Relaxed structures: amorphous Ge27Te39Se34

A learned potential made each cell by melting and quenching, and DFT then relaxed it at 0 K.

A cell of the glass, with its volume free (27 Ge, 34 Se and 39 Te atoms), relaxed in r2SCAN+rVV10:
100
Lattice="14.8121 0 0 0 14.8121 0 0 0 14.8121" pbc="T T T"
Te 7.315 1.97 0.444
Se 11.409 9.745 0.446
Ge 2.553 12.314 0.78
Se 7.022 10.825 0.943
Te 0.03 11.534 0.877
Ge 11.966 7.548 1.101
Se 2.846 14.621 1.135
Te 10.182 13.524 1.24
Ge 7.652 14.344 1.172
Se 9.982 6.28 1.518
Se 1.349 5.201 1.691
Te 11.339 2.121 1.775
Te 13.808 13.957 1.887
Ge 0.694 7.461 1.971
Te 6.16 7.785 2.207
Ge 8.812 8.294 2.571
Te 5.375 5.161 2.715
Se 12.565 4.119 2.772
Te 3.437 10.958 2.819
Ge 1.194 0.027 2.858
Se 1.23 2.378 2.917
Ge 5.944 11.578 2.899
Se 13.383 7.862 2.992
Se 6.521 13.872 3.235
Ge 2.941 5.76 3.41
Se 2.185 7.995 3.757
Te 4.45 2.068 3.954
Ge 11.177 1.294 4.262
Ge 14.204 3.296 4.458
Te 9.837 13.867 4.535
Te 7.103 2.426 4.805
Se 9.267 7.317 4.928
Te 12.282 12.328 4.932
Se 2.335 14.068 4.878
Te 10.736 9.818 4.966
Se 13.342 1.067 5.119
Te 6.623 10.763 5.43
Te 14.797 10.475 5.519
Se 2.309 5.216 5.626
Te 10.075 3.16 5.719
Ge 3.347 3.142 6.073
Ge 7.619 8.359 6.268
Ge 1.128 12.593 6.304
Te 13.306 6.098 6.371
Se 6.018 6.601 6.472
Ge 4.199 9.638 6.566
Te 1.514 1.579 7.019
Se 5.127 14.379 6.953
Ge 6.263 1.669 7.133
Ge 11.79 4.214 7.391
Ge 12.393 13.122 7.469
Ge 10.986 9.395 7.562
Se 4.864 3.428 7.888
Te 3.03 11.777 7.935
Se 10.985 0.036 8.034
Se 14.621 13.693 8.004
Se 8.079 12.222 8.172
Se 8.796 8.774 8.322
Te 12.949 7.833 8.496
Te 1.009 9.831 8.57
Te 9.826 5.328 8.706
Ge 5.229 7.123 8.667
Se 13.036 2.743 8.828
Te 0.596 3.576 8.783
Se 2.972 6.313 8.797
Se 5.349 9.463 8.792
Ge 6.571 13.889 8.804
Se 7.69 1.213 8.977
Se 11.556 11.352 8.976
Ge 9.802 13.214 9.619
Se 6.626 5.912 10.146
Te 9.609 3.49 10.73
Ge 2.429 7.181 10.94
Te 13.831 0.117 10.989
Se 2.156 9.534 10.998
Te 5.386 13.163 10.955
Se 0.275 6.248 11.396
Te 13.376 9.89 11.766
Te 3.163 0.754 11.886
Te 9.987 7.229 12.097
Ge 5.894 6.695 12.273
Te 11.472 4.596 12.446
Te 9.218 11.284 12.415
Te 1.031 13.795 12.38
Te 6.458 9.21 12.476
Te 1.745 3.087 12.686
Te 6.471 0.551 12.784
Se 3.629 6.242 12.77
Ge 11.07 9.473 12.89
Te 12.537 1.716 12.969
Ge 14.468 7.895 13.041
Te 10.561 13.548 13.239
Se 3.6 11.614 13.613
Se 7.138 5.466 13.832
Se 6.552 13.193 14.206
Ge 8.321 7.599 14.334
Se 13.29 6.289 14.387
Te 14.778 2.274 14.557
Te 1.489 8.822 14.689
Ge 4.912 9.659 14.764

A cell of the glass, with its volume free (27 Ge, 34 Se and 39 Te atoms), relaxed in r2SCAN+rVV10:
100
Lattice="14.8004 0 0 0 14.8004 0 0 0 14.8004" pbc="T T T"
Se 5.619 5.704 0.202
Se 2.713 7.017 0.26
Ge 3.791 9.185 0.307
Te 7.812 10.251 0.288
Ge 0.355 7.141 0.568
Se 2.387 10.977 0.988
Ge 7.236 3.728 1.146
Te 5.913 8.932 1.844
Se 13.98 12.335 1.828
Ge 13.585 10.005 2.038
Te 9.831 2.028 2.086
Te 6.474 13.831 2.105
Se 11.284 9.446 2.242
Te 3.125 4.099 2.446
Te 11.013 4.542 2.42
Se 2.818 0.105 2.464
Te 9.824 13.233 2.465
Te 14.05 2.187 2.578
Te 8.801 6.139 2.896
Te 14.405 6.394 2.935
Ge 1.765 2.04 3.343
Te 5.579 2.897 3.285
Ge 12.325 13.147 3.363
Te 5.121 12.011 3.69
Te 0.359 8.899 3.791
Te 3.688 6.636 4.318
Te 12.913 0.649 4.545
Te 8.508 1.924 4.529
Ge 3.372 13.758 4.49
Ge 11.096 9.901 4.561
Se 8.849 10.61 4.896
Te 9.13 14.002 5.017
Te 1.183 12.454 5.058
Se 12.492 11.684 5.298
Ge 9.474 6.45 5.389
Se 1.802 1.733 5.668
Te 11.771 7.681 5.749
Te 4.237 9.06 5.71
Te 5.151 4.803 5.825
Se 5.105 14.468 6.008
Te 13.217 3.897 6.468
Te 1.197 4.067 6.464
Se 7.573 7.382 6.458
Se 9.776 4.36 6.579
Se 0.796 7.424 7.017
Ge 8.377 9.558 6.989
Ge 1.171 12.642 7.629
Ge 3.1 7.749 7.655
Te 6.277 10.852 7.803
Te 4.543 1.289 7.873
Se 4.292 5.813 8.182
Te 0.373 0.171 8.387
Se 14.281 11.136 8.429
Se 8.775 13.953 8.401
Se 3.264 12.021 8.549
Se 10.133 9.709 8.564
Te 10.353 5.801 8.66
Ge 13.111 5.277 8.816
Ge 0.403 8.986 8.793
Se 11.462 1.539 8.985
Ge 3.964 14.086 9.438
Ge 7.344 12.45 9.603
Se 7.739 2.568 9.703
Se 2.605 8.877 9.755
Ge 9.416 0.875 9.941
Se 6.803 7.94 10.06
Ge 12.349 3.366 10.344
Se 13.624 8.125 10.301
Se 1.508 5.386 10.433
Ge 8.967 4.411 10.546
Ge 8.758 9.242 10.484
Te 1.893 0.241 10.8
Se 5.678 13.524 10.973
Se 12.779 13.458 10.997
Se 5.104 4.939 11.267
Ge 7.227 5.991 11.391
Se 14.161 2.275 11.521
Se 8.309 11.346 11.478
Ge 0.839 7.409 11.725
Te 12.027 10.236 12.01
Se 9.188 0.019 12.148
Te 10.396 7.987 12.086
Se 0.852 11.288 12.071
Ge 0.07 13.516 12.13
Ge 0.775 4.065 12.201
Te 10.672 3.807 12.346
Ge 11.314 13.962 12.844
Se 4.276 9.912 12.88
Ge 4.998 3.945 13.411
Te 13.937 5.673 13.54
Ge 2.725 11.622 13.508
Te 3.295 14.143 13.535
Te 2.603 2.883 13.663
Te 7.812 6.599 13.871
Se 6.423 2.217 14.067
Te 10.854 11.731 14.115
Te 0.311 14.748 14.405
Te 12.314 0.796 14.543
Te 6.39 12.539 14.519
Se 14.024 9.099 14.679

A cell of the glass, with its volume free (27 Ge, 34 Se and 39 Te atoms), relaxed in r2SCAN+rVV10:
100
Lattice="14.8972 0 0 0 14.8972 0 0 0 14.8972" pbc="T T T"
Ge 5.124 6.699 0.007
Ge 0.249 14.377 0.059
Ge 0.518 11.11 0.292
Se 11.794 12.842 0.935
Te 2.902 7.592 1.125
Te 9.992 3.193 1.158
Se 6.539 5.595 1.573
Te 5.397 10.956 1.646
Ge 11.263 5.394 1.688
Ge 5.56 3.473 1.811
Se 0.326 12.976 1.949
Ge 13.451 2.032 2.012
Te 7.868 13.783 1.981
Ge 2.411 1.371 2.05
Te 13.766 4.684 2.095
Se 13.634 8.476 2.093
Se 4.123 14.622 2.243
Te 3.045 3.85 2.292
Se 9.58 10.078 2.417
Ge 10.034 12.426 2.475
Te 11.132 1.516 3.087
Te 4.399 8.778 3.077
Ge 11.514 8.874 3.168
Se 0.386 1.232 3.394
Te 7.022 2.303 3.573
Te 10.132 6.695 3.611
Ge 4.468 13.93 4.496
Te 7.007 13.144 4.638
Te 12.991 13.986 4.564
Te 2.941 11.799 4.831
Se 10.616 13 4.772
Se 1.33 8.699 5.014
Se 12.34 10.105 5.013
Se 1.329 4.168 5.433
Se 5.058 4.899 5.576
Ge 5.544 2.544 5.654
Se 12.678 3.116 5.81
Te 13.342 6.324 5.945
Ge 14.098 8.768 5.918
Te 3.547 0.906 6.068
Ge 12.897 0.85 6.55
Te 8.44 9.148 6.621
Te 1.181 12.905 6.626
Te 8.902 4.061 6.718
Ge 3.06 5.007 6.834
Ge 14.682 3.398 7.066
Te 7.478 1.812 7.251
Se 11.25 6.689 7.386
Te 4.46 9.819 7.489
Te 5.745 12.294 7.549
Te 2.203 7.427 7.571
Se 0.089 1.129 7.707
Se 10.089 10.458 7.986
Se 13.957 9.476 8.226
Te 11.225 0.072 8.375
Ge 6.612 8.716 8.473
Ge 11.706 8.749 8.525
Se 3.282 3.496 8.666
Te 8.609 5.319 9.152
Te 6.051 6.266 9.154
Te 14.398 4.941 9.252
Te 1.556 12.41 9.31
Te 11.184 2.396 9.791
Ge 6.555 12 9.963
Ge 1.988 4.768 10.198
Se 8.241 13.666 10.174
Te 2.761 7.18 10.415
Te 3.197 14.365 10.375
Se 7.321 9.809 10.475
Se 12.517 11.665 10.47
Se 11.305 8.024 10.773
Ge 13.497 2.985 10.942
Te 6.347 2.046 11.064
Se 0.451 1.51 11.261
Ge 4.728 12.573 11.495
Te 11.95 13.817 11.755
Ge 11.538 10.066 11.95
Ge 7.403 14.791 12.098
Te 2.038 3.24 12.318
Te 8.017 7.152 12.419
Te 3.553 10.469 12.482
Se 12.735 4.263 12.736
Se 4.679 5.299 12.967
Se 9.555 10.892 13.042
Ge 6.377 3.589 13.173
Te 8.788 4.673 13.287
Se 0.382 12.751 13.283
Se 5.878 13.491 13.356
Se 13.35 9.842 13.487
Ge 10.594 12.915 13.751
Te 9.244 0.261 13.921
Se 0.329 6.717 13.877
Ge 14.792 4.263 14.261
Te 6.858 8.617 14.444
Se 11.172 6.751 14.595
Se 2.19 0.838 14.653
Se 13.382 1.103 14.712
Ge 13.292 7.797 14.716
Se 5.802 2.011 14.84
Te 3.305 11.813 14.891

A cell of the glass, with its volume free (27 Ge, 34 Se and 39 Te atoms), relaxed in r2SCAN+rVV10:
100
Lattice="14.9229 0 0 0 14.9229 0 0 0 14.9229" pbc="T T T"
Ge 1.683 1.21 0
Se 1.546 6.881 0.232
Te 9.107 6.499 0.379
Ge 0.434 9.126 0.447
Te 8.542 12.735 0.438
Ge 1.241 12.485 0.483
Se 14.301 1.109 0.63
Ge 5.538 0.234 0.79
Te 13.573 12.058 0.785
Ge 13.794 3.377 1.092
Se 7.396 1.519 1.696
Te 3.617 1.747 1.682
Te 5.546 12.676 1.689
Se 11.096 14.825 1.897
Se 4.723 8.159 2.016
Se 13.123 7.235 2.078
Se 11.766 3.787 2.214
Ge 5.448 5.9 2.174
Ge 0.469 6.465 2.248
Ge 8.767 14.545 2.274
Se 0.637 4.069 2.597
Se 1.304 13.602 2.621
Te 7.979 9.775 2.773
Ge 11.736 1.689 3.306
Te 7.74 5.31 3.315
Se 11.514 10.538 3.321
Te 3.48 12.697 3.586
Se 3.971 4.748 3.683
Ge 13.213 8.93 3.778
Te 0.684 9.964 3.871
Te 5.665 9.133 4.145
Se 13.836 1.16 4.19
Te 1.661 7.416 4.367
Se 8.264 13.613 4.393
Ge 9.776 9.496 4.603
Se 10.048 2.227 4.856
Ge 5.933 4.423 5.012
Ge 14.263 3.412 5.064
Te 10.451 7.017 5.059
Te 6.266 1.801 5.291
Se 11.881 13.763 5.651
Ge 9.829 14.921 5.65
Se 1.538 2.584 5.946
Se 12.695 7.969 5.882
Te 4.751 14.364 6.415
Te 9.097 10.768 6.812
Te 4.387 11.537 7.094
Se 0.46 13.797 7.126
Te 5.959 5.499 7.37
Te 3.113 8.628 7.392
Te 8.542 4.514 7.467
Te 0.551 9.727 7.537
Te 11.419 12.061 7.515
Ge 0.569 1.214 7.608
Ge 7.579 2.084 7.562
Se 13.106 1.738 7.75
Se 12.294 5.405 7.824
Se 9.078 0.272 7.874
Te 2.458 5.941 7.878
Ge 1.835 12.408 8.596
Ge 5.416 14.653 8.936
Ge 12.718 3.548 9.223
Te 10.814 6.999 9.369
Se 6.213 1.889 9.51
Ge 5.369 11.228 9.521
Se 6.234 9.001 9.652
Se 6.942 12.984 9.796
Te 1.738 1.777 9.874
Te 11.792 9.9 10.148
Te 3.997 5.453 10.156
Te 0.185 9.166 10.194
Se 10.611 3.212 10.256
Te 3.151 14.383 10.335
Se 14.611 4.383 10.425
Te 0.546 11.717 11.249
Te 9.313 10.181 11.319
Se 4.005 11.167 11.515
Te 12.758 12.403 11.527
Te 9.814 14.237 11.506
Ge 4.969 8.968 11.704
Se 7.613 5.666 11.851
Te 11.666 6.657 11.915
Se 13.313 1.086 12.037
Ge 10.967 1.605 11.99
Te 3.148 7.142 12.085
Ge 14.44 3.157 12.472
Ge 9.715 5.095 13.021
Te 5.903 0.103 13.15
Te 2.018 3.093 13.203
Se 14 8.818 13.259
Ge 12.675 10.725 13.648
Se 6.347 8.963 13.653
Ge 8.484 14.911 13.712
Se 1.936 14.081 13.755
Ge 6.932 6.617 13.904
Te 10.239 9.789 13.883
Te 9.557 2.525 14.008
Se 13.383 4.63 14.031
Se 5.29 5.133 14.848
Te 2.723 10.489 14.828

A cell of the glass, with its volume free (27 Ge, 34 Se and 39 Te atoms), relaxed in r2SCAN+rVV10:
100
Lattice="14.8654 0 0 0 14.8654 0 0 0 14.8654" pbc="T T T"
Ge 6.219 1.701 0.122
Ge 5.233 4.662 0.341
Ge 9.582 7.191 0.33
Te 10.051 0.442 0.402
Te 1.235 0.99 0.82
Se 1.524 5.415 1.098
Se 10.644 12.945 1.168
Ge 3.281 7.316 1.326
Se 10.058 9.312 1.312
Te 14.199 8.868 1.389
Te 14.616 13.673 1.455
Se 6.103 9.766 1.821
Se 6.872 13.124 2.058
Se 5.02 5.803 2.367
Te 6.497 0.732 2.546
Te 8.884 5.702 2.595
Te 1.977 10.699 2.627
Te 11.101 1.468 2.698
Ge 8.261 9.522 2.831
Se 13.297 5.05 2.954
Ge 9.07 13.127 2.971
Ge 13.759 7.38 3.433
Te 3.736 2.111 3.76
Ge 11.205 5.629 3.961
Te 2.688 8.375 4.011
Te 3.504 12.588 3.957
Ge 14.328 14.033 3.989
Se 9.062 11.174 4.349
Se 12.543 12.487 4.278
Se 9.587 0.159 4.353
Te 6.111 3.372 4.404
Te 8.082 7.539 4.533
Se 13.867 1.39 4.758
Te 2.051 4.094 4.807
Se 11.795 7.781 4.753
Se 0.51 7.697 5.16
Ge 1.413 13.216 5.348
Se 10.213 4.182 5.586
Se 5.691 14.331 5.815
Se 5.231 6.036 6.251
Se 0.584 11.218 6.331
Te 5.868 9.715 6.437
Ge 6.193 1.744 6.453
Ge 13.252 12.122 6.494
Ge 3.579 4.436 6.852
Te 13.973 4.624 6.879
Ge 14.502 0.765 6.97
Se 1.885 14.863 6.991
Se 11.901 10.386 7.328
Se 8.382 1.826 7.42
Ge 11.431 4.865 7.541
Te 8.756 12.457 7.672
Ge 5.069 7.739 7.89
Ge 6.3 13.3 7.892
Se 12.912 14.067 7.859
Se 4.468 2.503 7.955
Se 10.505 6.993 8.124
Se 14.511 2.684 8.427
Te 4.615 11.363 8.464
Te 2.576 8.216 8.57
Te 2.042 5.49 8.825
Te 10.891 3.243 9.46
Ge 12.995 10.262 9.475
Ge 7.77 1.246 9.645
Te 8.1 5.288 9.583
Se 5.769 14.852 9.599
Te 0.448 11.434 9.717
Te 6.304 7.314 10.14
Se 13.586 8.045 10.086
Ge 9.245 12.444 10.217
Ge 11.397 7.174 10.359
Se 3.136 12.963 10.575
Te 3.646 4.138 10.698
Te 9.687 0.049 11.001
Ge 11.171 10.969 10.97
Te 7.16 3.2 11.234
Te 7.011 11.55 11.27
Te 0.31 0.191 11.417
Te 11.536 4.9 11.676
Te 9.926 8.834 11.716
Ge 14.707 12.51 11.994
Te 1.477 3.547 12.261
Ge 3.412 12.034 12.701
Te 13.013 1.164 12.763
Se 0.963 7.571 12.96
Te 4.319 9.551 13
Te 12.344 12.08 13.013
Te 6.605 14.674 13.245
Ge 2.106 5.659 13.637
Se 4.45 6.224 13.569
Te 8.307 11.33 13.719
Se 1.253 11.636 13.711
Se 7.495 7.229 13.985
Ge 6.616 9.461 14.345
Se 11.585 6.198 14.498
Te 4.467 13.5 14.578
Se 4.053 2.661 14.727
Ge 14.242 6.65 14.734
Te 14.08 2.693 14.842
Se 7.424 3.798 14.811

A cell of the glass, with its volume free (27 Ge, 34 Se and 39 Te atoms), relaxed in r2SCAN+rVV10:
100
Lattice="14.8659 0 0 0 14.8659 0 0 0 14.8659" pbc="T T T"
Ge 9.837 4.018 0.12
Se 4.521 14.449 0.256
Ge 6.09 12.672 0.416
Te 8.232 9.382 0.699
Ge 12.566 2.798 0.802
Se 8.307 5.667 0.81
Te 12.171 7.488 0.977
Se 4.918 10.733 0.979
Ge 9.615 7.466 1.721
Ge 14.343 11.289 1.662
Se 10.452 2.492 1.845
Te 0.77 6.485 1.949
Te 8.082 13.462 2.016
Se 14.515 2.678 2.118
Te 1.801 10.25 2.209
Te 11.404 13.367 2.311
Ge 4.878 0.464 2.433
Te 14.086 13.727 2.5
Te 7.066 1.812 2.58
Te 5.682 7.514 2.562
Ge 6.557 10.05 2.745
Te 3.104 2.253 2.874
Te 12.601 9.621 2.88
Te 5.372 3.956 3.427
Ge 14.466 4.671 3.41
Ge 0.203 8.551 3.429
Se 12.282 5.482 3.838
Se 9.463 7.463 4.06
Te 4.668 13.21 4.195
Ge 7.626 5.799 4.354
Te 3.576 7.18 4.35
Ge 7.353 13.127 4.527
Se 1.313 0.114 4.784
Se 12.736 1.753 5.275
Se 14.408 11.484 5.259
Ge 11.586 3.869 5.445
Te 1.19 4.276 5.445
Se 8.394 0.078 5.614
Se 8.067 11.113 5.637
Te 9.066 3.708 5.69
Se 0.386 7.839 5.699
Ge 3.315 14.681 6.082
Te 5.206 1.576 6.444
Ge 0.413 13.4 6.406
Ge 4.879 7.955 6.509
Se 4.394 10.312 6.464
Ge 14.276 2.87 6.713
Te 7.199 6.899 6.808
Ge 14.343 9.727 6.874
Ge 6.413 11.113 7.39
Te 11.897 9.116 7.491
Te 4.253 3.849 7.582
Se 12.623 4.392 7.582
Se 2.424 13.11 7.642
Se 13.279 13.796 7.594
Ge 8.247 14.032 7.858
Te 10.025 12.137 8.139
Se 5.973 13.294 8.156
Se 0.825 1.805 8.284
Te 10.381 2.295 8.452
Se 0.852 10.28 8.751
Se 14.676 6.537 8.88
Te 3.919 7.322 9.04
Se 7.239 9.835 9.204
Ge 14.072 0.368 9.323
Se 8.292 1.041 9.276
Ge 12.637 7.721 9.564
Ge 1.398 8.129 9.617
Se 5.597 3.74 9.744
Te 10.845 5.846 9.925
Se 3.568 11.225 10.246
Se 3.624 0.683 10.294
Ge 5.181 9.452 10.356
Te 12.141 1.613 10.527
Se 1.928 4.227 10.53
Te 10.804 12.754 10.736
Se 0.212 13.62 10.78
Ge 3.852 2.9 11.141
Te 10.385 10.18 11.68
Te 12.96 9.086 11.77
Te 7.014 6.431 11.948
Ge 2.187 14.419 11.853
Te 1.421 8.088 12.231
Te 6.951 14.6 12.212
Te 9.747 6.663 12.334
Ge 0.12 2.232 12.555
Te 9.188 3.02 12.649
Ge 1.87 5.474 12.554
Te 6.021 8.881 12.742
Te 3.226 12.126 12.655
Se 7.207 12.296 13.187
Te 9.402 0.387 13.369
Se 4.127 5.69 13.361
Te 4.523 3.197 13.628
Se 1.745 0.728 13.796
Te 12.913 0.975 13.973
Se 0.536 4.252 14.049
Se 13.734 11.546 14.235
Se 12.045 4.878 14.457
Te 11.237 11.89 14.626
